Relaxed structures: P63/mmc Tl(0001) on P63/mcm Ti5Si3(10-10)

11 cells of Tl(0001) on 3 of Ti5Si3(10-10), with [5-4-10] along [1-213]; the film is strained by +0.6% and −2.9% in the plane and +1.5% along its normal. The learned potential PET-MAD placed the film on the substrate, for up to three pairs of terminations. DFT then relaxed up to 6 Å on each side of the interface, with the rest of the substrate held and the rest of the film rigid, and the same atoms of each slab alone.

The interface (Si36Ti60Tl55), relaxed in r2SCAN+rVV10:
151
Lattice="5.1035 7.44 0 -10.207 7.44 0 0 0 38.4" pbc="T T F"
Si -3.839 2.916 6.913
Si 1.265 2.915 6.913
Si -1.266 4.529 6.913
Si -3.839 10.355 6.913
Si -6.37 11.969 6.913
Si -1.266 11.969 6.913
Ti -1.284 1.917 7.016
Ti -3.823 5.529 7.016
Ti 1.281 5.529 7.016
Ti -6.388 9.357 7.016
Ti -1.284 9.357 7.016
Ti -3.823 12.969 7.016
Ti -6.378 6.496 8.496
Ti -1.275 6.496 8.496
Ti 3.829 6.496 8.496
Ti -8.932 8.384 8.495
Ti -3.829 8.384 8.495
Ti 1.275 8.384 8.495
Ti -5.104 3.72 9.064
Ti -2.551 3.721 9.057
Ti 0 3.72 9.064
Ti 2.552 3.721 9.057
Ti -5.104 11.16 9.064
Ti -2.551 11.161 9.057
Si -1.277 1.449 9.446
Si -3.827 5.991 9.445
Si 1.276 5.991 9.445
Si -6.381 8.889 9.446
Si -1.277 8.889 9.446
Si -3.827 13.431 9.445
Si 1.278 2.254 10.821
Si -6.379 5.185 10.823
Si -1.275 5.185 10.823
Si -3.825 9.694 10.821
Si 1.279 9.694 10.821
Si -6.379 12.625 10.823
Ti 0 0 11.214
Ti -7.655 7.44 11.213
Ti -5.104 7.44 11.214
Ti -2.551 7.44 11.213
Ti 0 7.44 11.214
Ti 2.552 7.44 11.213
Ti -1.276 2.79 11.73
Ti -3.828 4.65 11.73
Ti 1.276 4.65 11.73
Ti -6.379 10.23 11.73
Ti -1.276 10.23 11.73
Ti -3.828 12.09 11.73
Ti -6.366 5.572 13.341
Si 1.288 6.64 13.349
Si 3.816 8.236 13.348
Ti -3.837 9.301 13.344
Ti 1.271 1.863 13.354
Ti -1.268 5.572 13.353
Si -8.92 6.638 13.351
Si -3.815 6.64 13.354
Si -6.392 8.234 13.354
Si -1.282 8.237 13.352
Ti 1.271 9.305 13.351
Ti -6.374 13.009 13.356
Ti -1.286 2.798 14.915
Ti -3.807 4.641 14.931
Ti 1.286 4.629 14.91
Ti -6.393 10.239 14.919
Ti -1.292 10.225 14.935
Ti -3.805 12.073 14.921
Ti -7.66 7.417 15.528
Ti -5.102 7.438 15.518
Ti 0.006 7.426 15.508
Ti 2.553 7.437 15.52
Ti 5.098 7.441 15.5
Ti -2.544 7.451 15.525
Si -6.325 5.154 15.837
Si -3.877 9.711 15.848
Si 1.278 2.286 15.872
Si -1.268 5.144 15.865
Si 1.258 9.723 15.863
Si -6.368 12.584 15.877
Si -1.265 1.492 17.245
Si 1.286 5.926 17.236
Si -6.392 8.927 17.246
Si -3.818 5.962 17.273
Si -1.241 8.894 17.312
Si -3.878 13.393 17.281
Ti -2.544 11.163 17.508
Ti -2.578 3.706 17.669
Ti -0.006 3.71 17.715
Ti -5.075 11.139 17.735
Ti -7.64 11.155 17.724
Ti -0.019 11.156 17.728
Ti -6.418 6.486 18.045
Ti -1.28 6.445 18.075
Ti 3.828 6.487 18.067
Ti -8.943 8.398 18.063
Ti -3.778 8.408 18.089
Ti 1.295 8.372 18.053
Tl -1.359 1.125 20.145
Tl 1.164 6.193 20.128
Tl -4.724 5.605 20.202
Tl -5.853 8.899 20.167
Tl 1.356 2.855 20.341
Tl -1.577 4.399 20.329
Tl -8.508 6.548 20.259
Tl -2.85 10.821 20.264
Tl 0.65 9.896 20.405
Tl -6.124 12.135 20.354
Tl -2.118 7.757 20.523
Tl 2.951 6.492 22.937
Tl 0.598 1.049 22.961
Tl -2.515 2.493 23.003
Tl 0.232 4.536 23.005
Tl -3.113 5.763 22.997
Tl -6.394 7.09 22.972
Tl -0.209 7.88 23.017
Tl -6.855 10.424 22.977
Tl -0.875 11.202 22.981
Tl -4.13 12.489 22.971
Tl -3.62 9.151 23.056
Tl -0.808 2.774 25.875
Tl -4.056 4.127 25.875
Tl 1.975 4.803 25.875
Tl -7.304 5.479 25.875
Tl -1.272 6.156 25.875
Tl -4.52 7.508 25.875
Tl 1.511 8.185 25.875
Tl -7.768 8.861 25.875
Tl -1.736 9.537 25.875
Tl -4.984 10.89 25.875
Tl -5.448 14.272 25.875
Tl 1.137 2.918 28.681
Tl -2.111 4.271 28.681
Tl -5.358 5.624 28.681
Tl 0.673 6.3 28.681
Tl -8.606 6.977 28.681
Tl -2.575 7.653 28.681
Tl 3.457 8.329 28.681
Tl -5.822 9.006 28.681
Tl 0.209 9.682 28.681
Tl -3.039 11.035 28.681
Tl -6.286 12.387 28.681
Tl -0.812 2.765 31.523
Tl -4.059 4.118 31.523
Tl 1.972 4.794 31.523
Tl -7.307 5.47 31.523
Tl -1.276 6.147 31.523
Tl -4.523 7.499 31.523
Tl 1.508 8.176 31.523
Tl -7.771 8.852 31.523
Tl -1.74 9.528 31.523
Tl -4.987 10.881 31.523
Tl -5.451 14.263 31.523

The strained slab of P63/mmc Tl(0001) alone (Tl55), relaxed in r2SCAN+rVV10:
55
Lattice="5.1035 7.44 0 -10.207 7.44 0 0 0 25.6" pbc="T T F"
Tl 1.413 2.81 7.158
Tl -1.839 4.17 7.16
Tl -5.087 5.519 7.168
Tl 0.94 6.194 7.162
Tl -8.329 6.873 7.158
Tl -2.3 7.549 7.161
Tl 3.73 8.227 7.164
Tl -5.545 8.904 7.165
Tl 0.486 9.579 7.16
Tl -2.767 10.93 7.162
Tl -6.018 12.29 7.16
Tl 0.575 0.942 9.996
Tl -2.673 2.3 9.993
Tl 0.114 4.323 9.991
Tl -3.141 5.676 9.994
Tl 2.893 6.358 9.996
Tl -6.389 7.03 9.996
Tl -0.356 7.703 9.995
Tl -3.601 9.055 9.999
Tl -6.849 10.415 9.991
Tl -0.819 11.082 9.997
Tl -4.067 12.438 9.99
Tl -0.745 2.418 12.795
Tl -3.993 3.77 12.795
Tl 2.038 4.447 12.795
Tl -1.209 5.8 12.795
Tl -4.457 7.152 12.795
Tl 1.574 7.829 12.795
Tl -7.705 8.505 12.795
Tl -1.673 9.181 12.795
Tl -4.921 10.534 12.795
Tl -2.137 12.563 12.795
Tl -5.385 13.916 12.795
Tl 1.2 2.562 15.601
Tl -2.048 3.915 15.601
Tl -5.295 5.268 15.601
Tl 0.736 5.944 15.601
Tl -8.543 6.62 15.601
Tl -2.512 7.297 15.601
Tl 3.52 7.973 15.601
Tl -5.759 8.649 15.601
Tl 0.272 9.326 15.601
Tl -2.976 10.679 15.601
Tl -6.223 12.031 15.601
Tl -0.749 2.409 18.442
Tl -3.996 3.761 18.442
Tl 2.035 4.438 18.442
Tl -1.212 5.79 18.442
Tl -4.46 7.143 18.442
Tl 1.571 7.819 18.442
Tl -7.708 8.496 18.442
Tl -1.677 9.172 18.442
Tl -4.924 10.525 18.442
Tl -2.141 12.554 18.442
Tl -5.388 13.907 18.442

The interface (Si36Ti60Tl55), relaxed in r2SCAN+rVV10:
151
Lattice="5.1035 7.44 0 -10.207 7.44 0 0 0 38.4" pbc="T T F"
Si 1.276 2.251 6.698
Si -6.381 5.204 6.697
Si -1.277 5.204 6.697
Si -3.827 9.691 6.698
Si 1.276 9.691 6.698
Si -6.381 12.644 6.697
Ti 0.001 0.006 7.066
Ti -7.657 7.449 7.068
Ti -5.103 7.446 7.066
Ti -2.553 7.449 7.068
Ti 0 7.446 7.066
Ti 2.55 7.449 7.068
Ti -3.825 4.681 7.54
Ti 1.278 4.681 7.54
Ti -3.825 12.121 7.54
Ti -1.27 2.777 7.555
Ti -6.374 10.217 7.555
Ti -1.27 10.217 7.555
Ti 1.277 1.898 9.235
Ti -6.382 5.544 9.235
Ti -1.278 5.544 9.235
Si -8.933 6.625 9.198
Si -3.829 6.625 9.198
Si 1.274 6.625 9.198
Si -6.377 8.258 9.2
Si -1.274 8.258 9.2
Si 3.83 8.258 9.2
Ti -3.826 9.338 9.235
Ti 1.277 9.338 9.235
Ti -6.382 12.984 9.235
Ti -1.277 2.793 10.815
Ti -3.83 4.647 10.812
Ti 1.274 4.647 10.812
Ti -6.381 10.233 10.815
Ti -1.277 10.233 10.815
Ti -3.83 12.087 10.812
Ti 0.001 0 11.343
Ti -7.655 7.441 11.342
Ti -5.103 7.44 11.343
Ti -2.552 7.441 11.342
Ti 0.001 7.44 11.343
Ti 2.552 7.441 11.342
Si 1.276 2.261 11.723
Si -6.379 5.179 11.723
Si -1.276 5.179 11.723
Si -3.828 9.701 11.723
Si 1.276 9.701 11.723
Si -6.379 12.619 11.723
Si -1.276 1.459 13.113
Si -3.828 5.981 13.113
Si 1.276 5.981 13.113
Si -6.379 8.899 13.113
Si -1.276 8.899 13.113
Si -3.828 13.421 13.113
Ti -2.55 3.722 13.51
Ti 0.002 3.722 13.501
Ti 2.555 3.725 13.504
Ti -5.104 11.16 13.509
Ti -2.557 11.157 13.499
Ti -0.002 11.158 13.499
Ti -6.389 6.505 14.041
Ti -1.284 6.509 14.039
Ti -8.924 8.379 14.037
Ti -3.83 8.377 14.045
Ti 1.282 8.371 14.034
Ti 3.829 6.504 14.055
Ti -1.283 1.87 15.595
Ti -3.824 5.571 15.601
Ti 1.27 5.601 15.62
Ti -6.376 9.296 15.616
Ti -1.268 9.276 15.613
Ti -3.831 13.021 15.616
Si -3.843 2.91 15.656
Si 1.289 2.95 15.662
Si -1.26 4.525 15.663
Si -3.819 10.383 15.679
Si -6.387 11.933 15.687
Si -1.291 11.929 15.653
Ti -6.376 6.504 17.144
Ti -8.931 8.356 17.13
Ti 3.828 6.486 17.209
Ti -3.816 8.37 17.182
Ti 1.292 8.389 17.247
Ti -1.276 6.474 17.278
Ti -5.107 3.742 17.812
Ti -2.557 3.703 17.788
Ti 0 3.702 17.829
Ti -7.664 11.137 17.887
Ti -5.102 11.147 17.898
Ti -2.534 11.164 17.868
Si -1.254 1.419 18.052
Si -3.838 6.008 18.067
Si 1.293 5.981 18.113
Si -6.379 8.843 18.092
Si -1.281 8.89 18.096
Si -3.811 13.45 18.097
Tl -6.09 6.532 20.143
Tl -9.225 8.272 20.144
Tl 3.518 6.081 20.194
Tl -3.402 8.623 20.182
Tl 0.03 7.429 20.263
Tl -2.537 2.068 20.439
Tl -2.389 5.281 20.383
Tl 0.72 4.097 20.631
Tl -6.41 10.228 20.646
Tl -0.581 10.703 20.591
Tl -3.696 11.958 20.636
Tl -4.184 6.667 22.943
Tl 1.812 7.305 23.028
Tl -7.494 8.069 23.018
Tl -1.418 8.719 23.046
Tl -0.507 1.939 23.097
Tl -5.158 13.493 23.127
Tl -3.724 3.336 23.233
Tl 2.327 3.98 23.344
Tl -0.981 5.391 23.253
Tl -4.617 9.981 23.288
Tl -1.899 12.213 23.275
Tl 1.301 2.054 26.032
Tl -1.947 3.406 26.032
Tl -5.194 4.759 26.032
Tl 0.837 5.436 26.032
Tl -2.41 6.788 26.032
Tl 3.621 7.465 26.032
Tl -5.658 8.141 26.032
Tl 0.373 8.817 26.032
Tl -2.874 10.17 26.032
Tl -6.122 11.523 26.032
Tl -3.338 13.552 26.032
Tl -0.001 3.551 28.838
Tl -3.249 4.904 28.838
Tl 2.783 5.58 28.838
Tl -6.496 6.256 28.838
Tl -0.465 6.933 28.838
Tl -9.744 7.609 28.838
Tl -3.713 8.286 28.838
Tl 2.319 8.962 28.838
Tl -6.96 9.638 28.838
Tl -0.929 10.315 28.838
Tl -4.177 11.667 28.838
Tl 1.298 2.045 31.679
Tl -1.95 3.397 31.679
Tl -5.197 4.75 31.679
Tl 0.834 5.426 31.679
Tl -2.414 6.779 31.679
Tl 3.618 7.456 31.679
Tl -5.661 8.132 31.679
Tl 0.37 8.808 31.679
Tl -2.878 10.161 31.679
Tl -6.125 11.514 31.679
Tl -3.342 13.543 31.679

The interface (Si36Ti60Tl55), relaxed in r2SCAN+rVV10:
151
Lattice="5.1035 7.44 0 -10.207 7.44 0 0 0 38.4" pbc="T T F"
Ti -6.381 6.434 6.849
Ti -1.278 6.434 6.849
Ti 3.826 6.434 6.849
Ti -8.931 8.451 6.849
Ti -3.827 8.451 6.849
Ti 1.276 8.451 6.849
Ti -5.101 3.72 7.277
Ti -2.555 3.721 7.275
Ti 0.002 3.72 7.277
Ti 2.549 3.721 7.275
Ti -5.101 11.16 7.277
Ti -2.555 11.161 7.275
Si -1.275 1.453 7.494
Si -3.828 5.988 7.498
Si 1.275 5.988 7.498
Si -6.378 8.893 7.494
Si -1.275 8.893 7.494
Si -3.828 13.428 7.498
Si 1.278 2.285 9.04
Si -6.379 5.155 9.039
Si -1.275 5.155 9.039
Si -3.825 9.725 9.04
Si 1.278 9.725 9.04
Si -6.378 12.595 9.039
Ti 0 0.001 9.337
Ti -7.655 7.44 9.335
Ti -5.104 7.441 9.337
Ti -2.551 7.44 9.335
Ti 0 7.441 9.337
Ti 2.552 7.44 9.335
Ti -1.276 2.781 9.921
Ti -3.828 4.658 9.921
Ti 1.276 4.658 9.921
Ti -6.379 10.221 9.921
Ti -1.276 10.221 9.921
Ti -3.828 12.098 9.921
Ti 1.276 1.86 11.507
Ti -6.379 5.58 11.507
Ti -1.276 5.58 11.507
Ti 3.828 5.58 11.507
Si -8.931 6.638 11.507
Si -3.828 6.638 11.507
Si 1.276 6.638 11.507
Si -6.379 8.242 11.507
Si -1.276 8.242 11.507
Si 3.828 8.242 11.507
Ti -3.828 9.3 11.507
Ti 1.276 9.3 11.507
Ti -1.278 2.793 13.115
Ti -3.821 4.65 13.118
Ti 1.277 4.644 13.102
Ti -6.382 10.243 13.091
Ti -1.277 10.234 13.104
Ti -3.823 12.079 13.091
Ti -0.004 0.008 13.639
Ti -7.655 7.438 13.631
Ti -5.098 7.434 13.642
Ti 2.546 7.442 13.648
Ti -2.545 7.44 13.651
Ti 0.001 7.441 13.653
Si 1.288 2.267 14.034
Si -6.383 5.173 14.029
Si -1.27 5.177 14.046
Si -3.824 9.697 14.025
Si 1.275 9.705 14.044
Si -6.387 12.625 14.03
Si -1.284 1.447 15.412
Si -3.818 5.996 15.417
Si 1.275 5.983 15.407
Si -6.384 8.903 15.372
Si -1.27 8.894 15.414
Si -3.829 13.42 15.375
Ti -5.098 3.732 15.836
Ti -2.55 3.723 15.832
Ti -0.001 3.706 15.838
Ti 2.556 3.727 15.835
Ti -5.103 11.161 15.769
Ti -2.553 11.156 15.81
Ti -6.388 6.523 16.309
Ti -8.926 8.357 16.316
Ti -1.285 6.497 16.367
Ti 3.834 6.493 16.361
Ti -3.833 8.392 16.354
Ti 1.283 8.378 16.356
Ti -6.392 9.21 17.837
Ti -3.82 13.121 17.843
Ti -1.256 1.787 17.883
Si 1.311 2.893 17.94
Ti 1.322 5.512 17.858
Ti -3.848 5.638 17.889
Ti -1.303 9.384 17.867
Si -3.918 10.466 17.921
Si -6.27 11.871 17.944
Si -1.324 11.983 17.919
Si -3.78 2.942 17.981
Si -1.302 4.482 17.991
Tl 0.113 7.5 19.513
Tl -6.189 6.803 19.648
Tl -9.217 8.051 19.661
Tl -3.392 8.362 19.746
Tl 3.352 6.346 19.977
Tl -0.351 10.899 20.426
Tl 0.52 4.109 20.472
Tl -3.618 11.964 20.544
Tl -2.239 2.101 20.583
Tl -2.716 5.328 20.564
Tl -6.525 10.215 20.553
Tl -1.474 8.417 22.563
Tl -7.532 7.699 22.728
Tl 1.72 7.133 22.89
Tl -4.435 6.524 23.023
Tl -5.296 13.269 23.012
Tl -0.325 1.718 23.107
Tl -4.57 9.797 23.075
Tl -3.747 3.077 23.221
Tl 2.317 3.767 23.219
Tl -0.977 5.118 23.191
Tl -1.872 11.807 23.212
Tl 0.407 3.634 25.918
Tl -2.841 4.987 25.918
Tl 3.191 5.663 25.918
Tl -6.088 6.339 25.918
Tl -0.057 7.016 25.918
Tl -9.336 7.692 25.918
Tl -3.305 8.368 25.918
Tl 2.727 9.045 25.918
Tl -6.552 9.721 25.918
Tl -0.521 10.397 25.918
Tl -3.769 11.75 25.918
Tl -0.431 1.749 28.724
Tl -3.679 3.102 28.724
Tl 2.353 3.778 28.724
Tl -0.895 5.131 28.724
Tl -4.143 6.484 28.724
Tl 1.889 7.16 28.724
Tl -7.391 7.837 28.724
Tl -1.359 8.513 28.724
Tl -4.607 9.866 28.724
Tl -1.823 11.895 28.724
Tl -5.071 13.248 28.724
Tl 0.404 3.625 31.566
Tl -2.844 4.978 31.566
Tl 3.188 5.654 31.566
Tl -6.092 6.33 31.566
Tl -0.06 7.007 31.566
Tl -9.339 7.683 31.566
Tl -3.308 8.359 31.566
Tl 2.724 9.036 31.566
Tl -6.555 9.712 31.566
Tl -0.524 10.389 31.566
Tl -3.772 11.741 31.566
